Relaxed point defects in ZrSnO3 (R-3)

Each is one defect in a periodic cell, named by the atoms that it adds and removes. Nearby atoms may have rearranged, and its site needn't be the most stable one. Unless it was free, the lattice is the bulk crystal's, which may come from another functional.

One interstitial Cu atom (CuO36Sn12Zr12, charge +1), loosely relaxed in r2SCAN+rVV10:
61
Lattice="-2.7123 -7.8298 6.7609 -8.137 1.566 6.7609 -8.137 -1.566 -6.7609" pbc="T T T"
O -9.924 -1.544 -4.437
Zr -8.149 -1.56 -3.331
O -11.813 -1.498 -2.275
O -6.335 -1.544 -2.292
O -9.031 -3.081 -2.115
Sn -10.98 -3.098 -1.123
Sn -5.309 -3.052 -1.129
Sn -8.137 -1.568 1.12
Sn -10.884 -6.286 1.172
Sn -13.619 -1.587 1.204
Sn -2.66 -1.569 1.197
O -7.282 -6.282 2.232
O -7.199 -3.191 2.218
O -10.004 -1.572 2.214
O -7.204 0.043 2.225
O -9.948 -7.91 2.28
O -12.748 -6.234 2.282
O -9.928 -4.678 2.251
O -4.443 -4.657 2.255
O -12.677 -3.163 2.303
O -4.549 -1.559 2.252
O -12.64 0.018 2.261
O -15.403 -4.537 2.361
O -1.659 -3.173 2.354
O -15.5 -1.66 2.359
Zr -8.141 -7.843 3.346
Zr -8.123 -4.719 3.328
Zr -10.851 -3.135 3.316
Zr -5.414 -3.145 3.306
Zr -10.854 -0.004 3.325
Zr -5.423 0.007 3.321
Zr -13.572 -7.817 3.379
Zr -13.567 -4.69 3.427
Zr -2.703 -4.7 3.413
Zr -16.279 -3.128 3.793
O -6.352 -7.887 4.443
O -6.338 -4.666 4.423
O -9.041 -3.151 4.412
O -6.297 -1.58 4.423
O -9.04 0.016 4.412
O -11.783 -7.844 4.476
O -14.45 -6.261 4.488
O -8.978 -6.268 4.451
O -3.57 -6.282 4.452
O -11.76 -4.648 4.462
O -3.641 -3.148 4.451
O -11.654 -1.568 4.465
O -17.236 -4.7 4.64
O -14.433 -3.165 4.636
Sn -8.129 -1.567 5.373
Sn -5.434 -6.277 5.548
Sn -16.276 -6.398 5.639
Sn -10.821 -6.249 5.569
Cu -8.132 -1.553 7.774
Sn -13.548 -4.694 7.903
Sn -8.118 -4.641 7.952
O -12.632 -6.305 8.999
O -7.208 -6.29 9.025
O -9.957 -4.665 9.047
Zr -10.841 -6.255 10.074
O -9.085 -6.336 11.215

One interstitial Cu atom (CuO36Sn12Zr12, charge +3), loosely relaxed in r2SCAN+rVV10:
61
Lattice="-2.7123 -7.8298 6.7609 -8.137 1.566 6.7609 -8.137 -1.566 -6.7609" pbc="T T T"
O -9.991 -1.532 -4.591
Zr -8.138 -1.543 -3.626
O -6.356 -1.558 -2.527
O -11.759 -1.458 -2.359
O -9.01 -3.041 -2.217
Sn -10.861 -2.992 -1.4
Sn -5.553 -3.014 -1.184
Sn -11.933 -1.488 1.06
Sn -10.853 -6.046 1.187
Sn -2.697 -1.69 1.159
Sn -8.148 -1.558 1.22
Cu -14.213 -2.569 1.612
O -9.938 -7.794 2.133
O -15.765 -1.655 2.125
O -12.511 -3.217 2.201
O -12.373 0.141 2.201
O -12.702 -6.159 2.257
O -7.243 -6.201 2.271
O -15.307 -4.544 2.295
O -7.223 -3.104 2.329
O -4.549 -1.567 2.265
O -10.219 -1.526 2.272
O -7.254 0.023 2.3
O -4.48 -4.666 2.4
O -9.916 -4.54 2.366
O -1.859 -3.21 2.432
Zr -13.546 -7.798 3.209
Zr -8.14 -7.815 3.225
Zr -5.425 0.024 3.294
Zr -8.106 -4.693 3.415
Zr -5.424 -3.092 3.38
Zr -13.571 -4.706 3.505
Zr -2.74 -4.736 3.54
Zr -16.355 -3.136 3.498
Zr -10.81 -3.156 3.659
Zr -10.832 0.088 3.719
O -11.787 -7.889 4.342
O -9 -6.303 4.405
O -14.472 -3.083 4.448
O -14.401 -6.275 4.458
O -6.355 -4.588 4.534
O -6.181 -1.513 4.514
O -6.46 -7.824 4.565
O -3.585 -6.299 4.626
O -17.172 -4.697 4.589
O -11.773 -4.686 4.577
O -9.013 -3.1 4.552
O -3.633 -3.089 4.622
O -11.779 -1.56 4.569
O -8.997 -0.021 4.591
Sn -10.818 -6.434 5.534
Sn -16.226 -6.354 5.614
Sn -5.49 -6.189 5.667
Sn -7.946 -1.557 5.685
Sn -13.466 -4.731 8.03
Sn -8.222 -4.605 7.981
O -7.262 -6.234 8.995
O -12.63 -6.322 9.216
O -10.018 -4.682 9.156
Zr -10.839 -6.265 10.233
O -9.027 -6.344 11.274

One interstitial Cu atom (CuO36Sn12Zr12, charge -1), loosely relaxed in r2SCAN+rVV10:
61
Lattice="-2.7123 -7.8298 6.7609 -8.137 1.566 6.7609 -8.137 -1.566 -6.7609" pbc="T T T"
O -10.075 -1.56 -4.324
Zr -8.17 -1.586 -3.414
O -6.338 -1.596 -2.393
O -8.98 -3.143 -2.262
O -11.912 -1.393 -2.002
Sn -5.431 -3.176 -1.279
Sn -10.776 -3.159 -1.067
Sn -13.345 -0.396 -0.234
Sn -10.859 -6.277 1.171
Sn -8.064 -1.589 1.217
Sn -2.732 -1.619 1.268
Cu -13.919 -2.143 1.395
O -12.528 -3.35 2.092
O -9.937 -7.87 2.243
O -9.853 -4.706 2.248
O -15.679 -1.559 2.154
O -12.462 0.33 2.164
O -12.746 -6.358 2.256
O -15.411 -4.756 2.282
O -1.881 -3.275 2.34
O -7.164 -3.198 2.348
O -9.927 -1.554 2.252
O -7.215 0.041 2.342
O -7.179 -6.225 2.38
O -4.546 -1.625 2.391
O -4.446 -4.712 2.455
Zr -13.535 -4.685 3.231
Zr -8.117 -7.848 3.33
Zr -10.848 -3.152 3.256
Zr -16.308 -3.125 3.272
Zr -10.877 -0.01 3.342
Zr -5.468 -0.08 3.407
Zr -13.6 -7.78 3.527
Zr -8.137 -4.72 3.459
Zr -5.416 -3.201 3.502
Zr -2.682 -4.757 3.633
O -14.481 -3.165 4.346
O -11.785 -1.621 4.336
O -11.755 -4.663 4.39
O -11.769 -7.872 4.51
O -9.008 -6.288 4.501
O -9.106 -3.191 4.478
O -6.306 -1.653 4.544
O -6.393 -7.939 4.56
O -14.263 -6.133 4.587
O -6.369 -4.687 4.615
O -17.175 -4.535 4.589
O -3.636 -3.166 4.631
O -9.133 -0.053 4.592
O -3.598 -6.322 4.689
Sn -10.876 -6.217 5.57
Sn -5.525 -6.36 5.702
Sn -8.159 -1.637 5.659
Sn -15.737 -5.34 6.011
Sn -8.255 -4.797 8.06
Sn -13.418 -4.702 8.074
O -12.55 -6.305 9.169
O -7.271 -6.311 9.204
O -9.964 -4.764 9.311
Zr -10.863 -6.338 10.385
O -9.196 -6.698 11.506

One interstitial Cu atom (CuO36Sn12Zr12, charge +2, atomic moments summing to 0.8 μB), loosely relaxed in r2SCAN+rVV10:
61
Lattice="-2.7123 -7.8298 6.7609 -8.137 1.566 6.7609 -8.137 -1.566 -6.7609" pbc="T T T"
O -9.965 -1.515 -4.584
Zr -8.126 -1.557 -3.586
O -6.355 -1.563 -2.465
O -8.988 -3.072 -2.284
O -11.726 -1.516 -2.346
Sn -10.818 -3.089 -1.331
Sn -5.558 -3.07 -1.168
Sn -12.005 -1.324 0.997
Sn -10.835 -6.1 1.178
Sn -2.698 -1.646 1.152
Sn -8.166 -1.536 1.223
Cu -14.207 -2.55 1.608
O -15.747 -1.631 2.088
O -9.914 -7.793 2.194
O -12.52 -3.203 2.187
O -12.69 -6.193 2.257
O -7.258 -6.196 2.311
O -15.314 -4.587 2.263
O -7.239 -3.103 2.323
O -4.557 -1.567 2.253
O -10.238 -1.484 2.263
O -7.234 0.019 2.323
O -12.394 0.222 2.297
O -4.504 -4.694 2.36
O -9.916 -4.56 2.352
O -1.856 -3.229 2.351
Zr -13.535 -7.815 3.269
Zr -8.15 -7.789 3.32
Zr -5.4 0.01 3.344
Zr -8.121 -4.669 3.433
Zr -16.358 -3.145 3.429
Zr -5.422 -3.111 3.355
Zr -13.568 -4.718 3.451
Zr -2.745 -4.747 3.48
Zr -10.839 -3.134 3.576
Zr -10.836 0.102 3.746
O -11.771 -7.888 4.375
O -14.488 -3.109 4.421
O -14.401 -6.272 4.464
O -9.015 -6.256 4.467
O -17.189 -4.685 4.542
O -11.789 -4.661 4.547
O -6.356 -4.582 4.537
O -9.045 -3.082 4.524
O -3.637 -3.137 4.534
O -6.184 -1.54 4.515
O -6.437 -7.794 4.63
O -3.566 -6.293 4.61
O -11.781 -1.558 4.579
O -8.987 -0.012 4.605
Sn -10.857 -6.373 5.565
Sn -16.233 -6.307 5.614
Sn -5.45 -6.155 5.687
Sn -7.967 -1.58 5.675
Sn -13.512 -4.764 8.026
Sn -8.193 -4.664 7.962
O -7.237 -6.263 9.019
O -10 -4.712 9.125
O -12.625 -6.317 9.233
Zr -10.818 -6.274 10.235
O -9.009 -6.335 11.292

One interstitial Cu atom (CuO84Sn28Zr28, atomic moments summing to 0.5 μB), relaxed in r2SCAN+rVV10:
141
Lattice="10.8493 9.3958 0 -2.7123 14.0937 0 2.7123 7.8298 13.5218" pbc="T T T"
Sn 2.708 7.792 1.138
Sn 8.173 7.799 1.143
Sn -0.008 12.516 1.145
Sn 5.44 12.529 1.129
Sn 0.023 3.122 1.154
Sn 2.717 17.221 1.157
Sn 8.143 17.215 1.163
O 3.642 6.198 2.249
O 0.861 7.82 2.247
O 6.303 7.8 2.217
O 3.651 9.407 2.199
O 9.097 9.41 2.234
O 0.924 10.9 2.223
O 6.384 10.895 2.185
O 3.566 12.539 2.201
O 9.019 12.53 2.235
O 0.931 14.127 2.237
O 6.365 14.118 2.249
O 3.646 15.613 2.246
O 0.944 4.724 2.26
O -1.783 15.6 2.255
O 9.07 15.608 2.256
O 0.862 17.223 2.26
O 6.291 17.221 2.262
O 3.659 18.811 2.257
O 9.078 18.814 2.26
O 6.361 20.289 2.259
O 9.002 21.909 2.258
Zr 5.435 6.25 3.33
Zr 0.011 6.253 3.344
Zr 5.445 9.378 3.299
Zr 2.732 10.948 3.282
Zr 8.151 10.947 3.304
Zr 2.712 14.082 3.339
Zr 0.004 15.648 3.34
Zr 5.436 15.646 3.338
Zr 2.717 4.687 3.386
Zr 0.016 9.385 3.365
Zr 8.149 14.076 3.367
Zr 5.433 18.778 3.386
Zr 8.147 20.341 3.351
Zr 8.148 23.469 3.379
O 4.545 10.94 4.324
O 4.582 7.83 4.423
O 1.822 9.434 4.423
O 7.221 9.422 4.413
O 9.922 10.909 4.446
O 1.863 12.499 4.407
O 7.297 12.493 4.423
O 4.497 14.118 4.446
O 1.791 15.606 4.447
O 1.795 6.229 4.457
O -0.906 14.116 4.456
O 9.935 14.124 4.46
O 7.213 15.604 4.456
O -0.856 17.204 4.464
O 4.573 17.201 4.462
O 10.005 17.212 4.458
O 1.803 18.825 4.459
O 7.226 18.816 4.469
O 4.497 20.312 4.456
O 9.936 20.307 4.456
O 7.282 21.902 4.459
Sn 2.745 7.847 5.543
Sn 0.039 12.505 5.546
Sn 5.41 12.513 5.5
Sn 5.415 21.929 5.549
Sn 10.845 12.508 5.556
Sn 2.718 17.206 5.554
Sn 8.152 17.202 5.561
Cu 3.86 11.73 7.329
Sn 2.644 14.175 7.948
Sn 5.412 18.787 7.95
Sn 5.366 9.456 7.96
Sn 8.102 14.078 7.956
Sn 0.001 18.797 7.965
Sn 10.887 18.812 7.981
Sn 8.142 23.491 7.956
O 6.358 20.389 9.044
O 0.955 10.987 9.132
O 6.334 11.005 9.11
O 3.606 12.476 9.142
O 9.043 12.483 9.061
O 0.848 14.107 9.072
O 6.263 14.08 9.093
O 11.705 14.102 9.06
O 3.63 15.699 9.068
O 9.062 15.688 9.057
O 0.916 17.179 9.064
O 6.332 17.174 9.051
O 11.775 17.191 9.084
O 3.563 18.801 9.059
O 9.008 18.798 9.06
O 0.922 20.399 9.078
O 3.618 21.892 9.07
O 9.069 21.881 9.059
O 6.283 23.503 9.056
O 9.067 25.093 9.064
O 3.562 9.417 9.158
Zr 8.13 17.224 10.123
Zr 5.419 21.919 10.12
Zr 8.125 26.625 10.136
Zr 2.708 7.815 10.181
Zr 5.437 12.528 10.238
Zr 5.415 15.659 10.184
Zr 10.839 15.658 10.177
Zr 2.704 17.24 10.156
Zr 2.716 20.37 10.179
Zr 8.135 20.356 10.172
Zr 10.845 21.923 10.161
Zr 5.427 25.049 10.186
Zr 10.836 25.066 10.2
Zr 2.694 10.939 10.333
O 7.278 18.782 11.25
O 7.201 21.885 11.248
O 1.832 9.358 11.341
O 1.762 12.512 11.321
O 7.219 12.49 11.3
O 4.551 14.099 11.293
O 9.987 14.086 11.263
O 1.781 15.715 11.277
O 7.208 15.707 11.261
O 12.623 15.689 11.281
O 4.486 17.193 11.267
O 9.896 17.177 11.267
O 1.848 18.789 11.267
O 4.509 20.398 11.258
O 9.915 20.404 11.277
O 1.778 21.869 11.299
O 4.584 23.472 11.272
O 9.984 23.487 11.273
O 7.217 25.1 11.265
O 9.902 26.591 11.267
O 4.511 11.008 11.356
Sn 2.697 14.13 12.402
Sn 8.151 14.119 12.376
Sn 5.431 18.795 12.36
Sn 10.791 18.773 12.394
Sn 2.748 23.452 12.397
Sn 8.124 23.48 12.363
Sn 10.845 28.184 12.373
